Relaxed structures: I4/mmm WSi2(101) on P63/mmc MoTe2(0001)

4 cells of WSi2(101) on 5 of MoTe2(0001), with [13-1] along [1-100]; the film is strained by +4.9% and −3.9% in the plane and +0.2% along its normal. The learned potential PET-MAD placed the film on the substrate, for up to three pairs of terminations. DFT then relaxed up to 6 Å on each side of the interface, with the rest of the substrate held and the rest of the film rigid, and the same atoms of each slab alone.

The interface (20 Mo, 32 Si, 40 Te and 16 W atoms), relaxed in r2SCAN+rVV10:
108
Lattice="0 6.1415 0 -8.8645 -3.0708 0 0 0 51.2" pbc="T T F"
Te -7.097 -2.047 6.729
Te -5.324 1.024 6.729
Te -1.778 1.024 6.729
Te -3.551 4.094 6.729
Te -0.005 4.094 6.729
Mo -5.326 -1.023 8.519
Mo -7.099 2.048 8.519
Mo -3.553 2.048 8.519
Mo -0.007 2.048 8.519
Mo -1.78 5.119 8.519
Te -7.098 -2.047 10.313
Te -5.325 1.024 10.313
Te -1.779 1.024 10.313
Te -3.552 4.094 10.313
Te -0.006 4.094 10.313
Te -5.319 -1.024 13.791
Te -7.092 2.047 13.791
Te -3.546 2.047 13.791
Te 0 2.047 13.791
Te -1.773 5.118 13.791
Mo -7.092 -2.047 15.586
Mo -5.319 1.024 15.586
Mo -1.773 1.024 15.586
Mo -3.546 4.094 15.586
Mo 0 4.094 15.586
Te -5.319 -1.024 17.381
Te -7.092 2.047 17.381
Te -3.546 2.047 17.381
Te 0 2.047 17.381
Te -1.773 5.118 17.381
Te -7.092 -2.047 20.91
Te -5.319 1.024 20.91
Te -1.773 1.024 20.91
Te -3.546 4.094 20.91
Te 0 4.094 20.91
Mo -5.319 -1.024 22.706
Mo -7.092 2.047 22.706
Mo -3.546 2.047 22.706
Mo 0 2.047 22.706
Mo -1.773 5.118 22.706
Te -7.092 -2.047 24.501
Te -5.319 1.024 24.501
Te -1.773 1.024 24.501
Te -3.546 4.094 24.501
Te 0 4.094 24.501
Te -5.382 -1.031 27.947
Te -7.148 2.071 27.984
Te -3.56 2.062 27.959
Te -0.019 2.065 27.982
Te -1.791 5.124 27.968
Mo -5.352 1.014 29.711
Mo -3.589 4.138 29.734
Mo -7.137 -2.029 29.804
Mo -1.778 1.026 29.76
Mo -0.042 4.095 29.795
Te -5.333 -1.001 31.548
Te -3.566 2.062 31.478
Te -7.094 2.013 31.57
Te -0.063 2.066 31.594
Te -1.806 5.141 31.616
Si -4.466 1.334 33.942
Si -2.367 3.574 33.909
Si -6.643 -0.953 34.009
Si -0.084 5.919 33.975
W -0.302 2.108 34.698
W -2.529 -0.203 34.838
W -6.938 1.368 34.756
W -4.737 3.653 34.865
Si -0.638 4.366 35.725
Si -5.019 -0.203 35.771
Si -2.829 2.078 35.767
Si -7.26 3.617 35.753
Si -7.578 -0.202 36.675
Si -0.924 0.56 36.687
Si -5.359 2.092 36.717
Si -3.134 4.397 36.724
W -5.679 -1.736 37.726
W -3.455 0.566 37.736
W -7.888 2.097 37.706
W -1.226 2.863 37.709
Si -8.199 -1.732 38.707
Si -5.987 0.572 38.715
Si -3.767 2.877 38.719
Si -1.543 5.178 38.714
Si -4.115 -0.97 39.699
Si -8.548 0.566 39.699
Si -1.899 1.333 39.699
Si -6.331 2.869 39.699
W -6.637 -0.962 40.666
W -4.421 1.341 40.666
W -8.854 2.877 40.666
W -2.205 3.645 40.666
Si -2.502 -0.184 41.698
Si -6.935 1.351 41.698
Si -0.286 2.119 41.698
Si -4.719 3.654 41.698
Si -7.27 -2.495 42.675
Si -5.054 -0.192 42.675
Si -2.837 2.111 42.675
Si -0.621 4.414 42.675
W -7.563 -0.188 43.588
W -0.915 0.58 43.588
W -5.347 2.115 43.588
W -3.131 4.418 43.588
Si -5.638 -1.72 44.531
Si -3.421 0.583 44.531
Si -7.854 2.119 44.531
Si -1.205 2.887 44.531

The strained slab of I4/mmm WSi2(101) alone (32 Si and 16 W atoms), relaxed in r2SCAN+rVV10:
48
Lattice="0 6.1415 0 -8.8645 -3.0708 0 0 0 24" pbc="T T F"
Si -6.679 -0.962 6.645
Si -4.463 1.342 6.644
Si -2.247 3.645 6.644
Si -0.031 5.948 6.645
W -2.533 -0.203 7.61
W -6.965 1.332 7.61
W -0.317 2.1 7.61
W -4.749 3.635 7.61
Si -7.25 -2.511 8.492
Si -5.034 -0.207 8.492
Si -2.817 2.095 8.492
Si -0.601 4.399 8.492
Si -7.58 -0.219 9.492
Si -0.932 0.549 9.492
Si -5.364 2.084 9.492
Si -3.148 4.388 9.492
W -5.676 -1.743 10.522
W -3.46 0.56 10.522
W -7.892 2.096 10.522
W -1.244 2.863 10.522
Si -8.209 -1.734 11.493
Si -5.993 0.569 11.493
Si -3.777 2.872 11.493
Si -1.56 5.175 11.493
Si -4.118 -0.975 12.492
Si -8.55 0.56 12.492
Si -1.902 1.328 12.492
Si -6.334 2.863 12.492
W -6.64 -0.967 13.459
W -4.424 1.336 13.459
W -8.856 2.872 13.459
W -2.208 3.639 13.459
Si -2.505 -0.19 14.491
Si -6.937 1.346 14.491
Si -0.289 2.113 14.491
Si -4.721 3.649 14.491
Si -7.272 -2.501 15.468
Si -5.056 -0.198 15.468
Si -2.84 2.105 15.468
Si -0.624 4.408 15.468
W -7.566 -0.193 16.381
W -0.917 0.575 16.381
W -5.35 2.11 16.381
W -3.134 4.413 16.381
Si -5.64 -1.725 17.324
Si -3.424 0.578 17.324
Si -7.856 2.113 17.324
Si -1.208 2.881 17.324
